Relaxed point defects in ZnBe2Se3 (Cc)

Each is one defect in a periodic cell, named by the atoms that it adds and removes. Nearby atoms may have rearranged, and its site needn't be the most stable one. Unless it was free, the lattice is the bulk crystal's, which may come from another functional.

One interstitial H atom (Be16HSe24Zn8, charge +1), loosely relaxed in r2SCAN:
49
Lattice="-5.3859 5.6612 6.1481 -5.3859 -5.6612 6.1481 7.6481 5.6612 6.1447" pbc="T T T"
Se 0.054 1.057 2.378
Zn -1.054 -1.004 3.039
Be -1.157 2.76 3.089
Se -4.238 -2.723 5.319
Se -4.423 0.904 5.307
Se -0.986 2.949 5.318
Se -0.994 -1.109 5.456
Se -4.268 4.551 5.463
Se 2.26 4.568 5.504
Zn -2.123 0.934 6.075
Be 1.122 2.735 6.124
Be -2.161 4.688 6.13
Be 4.403 4.695 6.161
Se -5.749 -0.956 8.311
Se -2.005 -3.069 8.372
Se -5.31 2.654 8.396
Se 1.219 2.691 8.384
Se -2.248 4.708 8.383
Se 4.303 4.71 8.394
Se -2.027 1.121 8.499
Se 1.202 6.689 8.524
H -4.441 -0.942 9.025
Be -6.558 1.01 9.232
Be 0.094 0.951 9.199
Be -3.219 2.869 9.233
Be 3.311 2.872 9.201
Zn 0.043 4.661 9.18
Be -3.231 6.561 9.227
Be 3.305 6.559 9.199
Zn -2.509 -1.006 9.377
Se -6.563 0.897 11.456
Se -0.034 0.902 11.45
Se -3.108 2.954 11.472
Se -3.299 6.557 11.46
Se 0.152 8.604 11.467
Se 0.116 4.557 11.606
Zn 2.258 0.942 12.248
Be 2.253 4.69 12.174
Zn -4.269 0.987 12.253
Be -1.005 2.748 12.276
Be -7.515 2.768 12.256
Be -4.271 4.693 12.285
Zn -1.004 6.621 12.252
Be 2.253 8.419 12.28
Se -0.957 2.654 14.536
Se -4.367 4.71 14.532
Se -0.984 6.726 14.673
Zn -2.083 4.659 15.344
Be -5.272 2.819 15.354

One interstitial H atom (Be16HSe24Zn8, charge -1), loosely relaxed in r2SCAN:
49
Lattice="-5.3859 5.6612 6.1481 -5.3859 -5.6612 6.1481 7.6481 5.6612 6.1447" pbc="T T T"
Se 0.008 1.064 2.347
Zn -1.135 -0.978 3.032
Se -4.208 -2.697 5.327
Se -4.379 0.936 5.309
Se -0.952 2.95 5.303
Se -4.219 4.578 5.447
Se 2.274 4.572 5.42
Se -0.987 -1.07 5.466
Be -5.362 -0.938 6.131
Be 1.152 2.788 6.125
Be -2.076 4.726 6.065
Be 4.367 4.722 6.126
Zn -2.088 0.966 6.209
Se -5.363 2.705 8.34
Se -2.034 4.752 8.273
Se -2.029 -2.996 8.392
Se -5.433 -0.928 8.373
Se 1.241 2.673 8.396
Se 4.237 4.728 8.374
Se 1.233 6.779 8.532
Se -2.086 1.162 8.585
Zn -3.062 -0.968 9.097
Be -6.404 -2.773 9.204
Be -6.42 0.935 9.181
Be 0.004 0.951 9.191
Be 3.331 2.858 9.214
Zn 0.188 4.698 9.194
Be 3.331 6.622 9.206
Be -3.455 3.448 9.379
Be -3.549 5.89 9.425
H -4.162 4.653 9.799
Se -6.507 0.949 11.424
Se -0.022 0.929 11.456
Se -3.273 6.565 11.536
Se 0.15 8.636 11.466
Se -3.064 2.986 11.578
Se 0.166 4.572 11.611
Zn 2.285 0.968 12.231
Zn -4.216 0.96 12.255
Be -7.467 2.803 12.338
Be -0.964 2.776 12.314
Zn -0.962 6.629 12.258
Be 2.266 8.446 12.254
Be -4.258 4.72 12.368
Se -0.881 2.711 14.568
Se -4.368 4.742 14.583
Se -0.902 6.736 14.681
Be -5.37 2.887 15.331
Zn -2.067 4.698 15.319

One interstitial H atom (Be32HSe48Zn16, atomic moments summing to 0.6 μB), relaxed in r2SCAN:
97
Lattice="4.2548 0 -12.2945 -13.0339 0 0.0034 -6.517 11.3224 0.0017" pbc="T T T"
Zn -8.784 0.986 -12.284
Zn -2.273 0.962 -12.288
Be -5.505 2.786 -12.276
Be -2.263 4.721 -12.282
Zn -5.524 6.628 -12.282
Be -8.774 8.436 -12.273
Be -2.26 8.454 -12.282
Be -12.043 10.382 -12.284
Be -5.523 10.375 -12.288
Se -9.336 4.747 -10.167
Se -5.331 2.624 -10.022
Se 1.022 2.651 -10.031
Se -2.348 4.737 -10.028
Se -8.681 8.332 -10.011
Se -2.164 8.402 -10.019
Se -12.132 10.407 -10.029
Se -5.613 10.385 -10.033
Se -2.178 1.034 -9.871
Se -8.699 1.106 -9.869
Se -12.039 6.783 -9.871
Se -5.349 6.801 -9.875
H -7.645 4.741 -9.659
Be -6.57 0.948 -9.2
Be -0.081 0.902 -9.214
Be -9.923 2.847 -9.21
Be -3.254 2.848 -9.201
Zn -0.059 4.679 -9.218
Be -9.937 6.648 -9.212
Be -3.26 6.64 -9.203
Be -6.558 8.535 -9.191
Be -13.117 8.584 -9.202
Zn -9.843 10.319 -9.209
Zn -3.324 10.378 -9.208
Zn -6.144 4.673 -9.09
Se -6.669 0.929 -6.952
Se -0.153 0.917 -6.958
Se -9.743 2.978 -6.952
Se -9.94 6.589 -6.959
Se -3.209 2.966 -6.935
Se -3.398 6.593 -6.945
Se -13.006 8.645 -6.937
Se -6.482 8.628 -6.937
Se -13.017 4.586 -6.797
Se -9.763 10.244 -6.792
Se -16.281 10.258 -6.789
Se -6.464 4.586 -6.726
Zn -10.895 0.992 -6.135
Zn -4.373 0.981 -6.14
Be -7.623 2.779 -6.135
Be -1.099 2.774 -6.136
Be -10.9 4.721 -6.134
Be -4.353 4.721 -6.1
Zn -14.14 6.65 -6.136
Zn -7.64 6.642 -6.15
Be -10.892 8.445 -6.126
Be -4.364 8.447 -6.13
Be -14.159 10.387 -6.126
Be -7.639 10.379 -6.132
Se -7.56 2.69 -3.871
Se -1.028 2.684 -3.877
Se -11 4.734 -3.876
Se -4.486 4.736 -3.866
Se -10.814 8.353 -3.865
Se -4.295 8.357 -3.868
Se -14.261 10.396 -3.874
Se -7.743 10.393 -3.88
Se -10.833 1.079 -3.719
Se -4.315 1.073 -3.724
Se -14.084 6.739 -3.722
Se -7.577 6.736 -3.729
Be -8.711 0.94 -3.063
Be -2.191 0.938 -3.067
Be -5.446 2.874 -3.059
Zn -8.706 4.681 -3.065
Zn -2.19 4.675 -3.121
Be -11.964 6.601 -3.055
Be -5.455 6.608 -3.063
Be -15.216 8.538 -3.053
Be -8.7 8.538 -3.058
Zn -11.967 10.34 -3.063
Zn -5.45 10.345 -3.067
Be -11.955 2.881 -3.046
Se -8.818 0.925 -0.813
Se -2.297 0.921 -0.813
Se -11.891 2.981 -0.779
Se -5.389 2.957 -0.801
Se -12.078 6.577 -0.797
Se -5.569 6.595 -0.811
Se -15.142 8.627 -0.79
Se -8.63 8.624 -0.8
Se -15.227 4.58 -0.721
Se -8.641 4.584 -0.648
Se -11.902 10.238 -0.648
Se -18.421 10.255 -0.649
Be -13.122 4.72 -0.051
Be -3.279 2.768 -0.005
Zn -16.312 6.643 0.004
